Relaxed crystal structures

HfNiAl (P-62c), relaxed in r2SCAN:
{"group": "P-62c", "cell": {"a": 6.834, "c": 6.867}, "sites": [["Hf", "6h", 0.0045, 0.4108, 0.25], ["Ni", "2b", 0, 0, 0.25], ["Ni", "4f", "1/3", "2/3", 0.5088], ["Al", "6g", 0.7506, 0, 0]]}

ScHfAl (P63/mmc), relaxed in PBE:
{"group": "P6_3/mmc", "cell": {"a": 4.855, "c": 6.019}, "sites": [["Hf", "2a", 0, 0, 0], ["Sc", "2d", "1/3", "2/3", 0.75], ["Al", "2c", "1/3", "2/3", 0.25]]}

ScHfTi (P-6m2), relaxed in PBE:
{"group": "P-6m2", "cell": {"a": 4.842, "c": 3.089}, "sites": [["Sc", "1a", 0, 0, 0], ["Hf", "1d", "1/3", "2/3", 0.5], ["Ti", "1f", "2/3", "1/3", 0.5]]}

ScHfTi (Pmmn), relaxed in r2SCAN:
{"group": "Pmmn", "origin": 2, "cell": {"a": 4.928, "b": 9.475, "c": 5.467}, "sites": [["Sc", "4e", 0.25, 0.0877, 0.0783], ["Hf", "4e", 0.25, 0.5895, 0.5738], ["Ti", "2a", 0.25, 0.25, 0.5873], ["Ti", "2b", 0.25, 0.75, 0.102]]}

ScHfSi (I4/mmm), relaxed in PBE:
{"group": "I4/mmm", "cell": {"a": 4.013, "c": 14.916}, "sites": [["Hf", "4c", 0, 0.5, 0], ["Sc", "4e", 0, 0, 0.323], ["Si", "4e", 0, 0, 0.1354]]}

ScHfZr (Pmmn), relaxed in r2SCAN:
{"group": "Pmmn", "origin": 2, "cell": {"a": 5.077, "b": 9.741, "c": 5.646}, "sites": [["Sc", "4e", 0.25, 0.0826, 0.0868], ["Hf", "4e", 0.25, 0.5836, 0.5807], ["Zr", "2a", 0.25, 0.25, 0.5787], ["Zr", "2b", 0.25, 0.75, 0.088]]}

ScHfSi (Fmmm), relaxed in PBE:
{"group": "Fmmm", "cell": {"a": 9.4, "b": 9.346, "c": 5.284}, "sites": [["Hf", "8g", 0.1613, 0, 0], ["Sc", "8h", 0, 0.3401, 0], ["Si", "8f", 0.25, 0.25, 0.25]]}

ScHfSi (Pnma), relaxed in PBE:
{"group": "Pnma", "cell": {"a": 7.281, "b": 3.857, "c": 8.53}, "sites": [["Sc", "4c", 0.0372, 0.25, 0.6664], ["Hf", "4c", 0.1316, 0.25, 0.0751], ["Si", "4c", 0.751, 0.25, 0.1269]]}
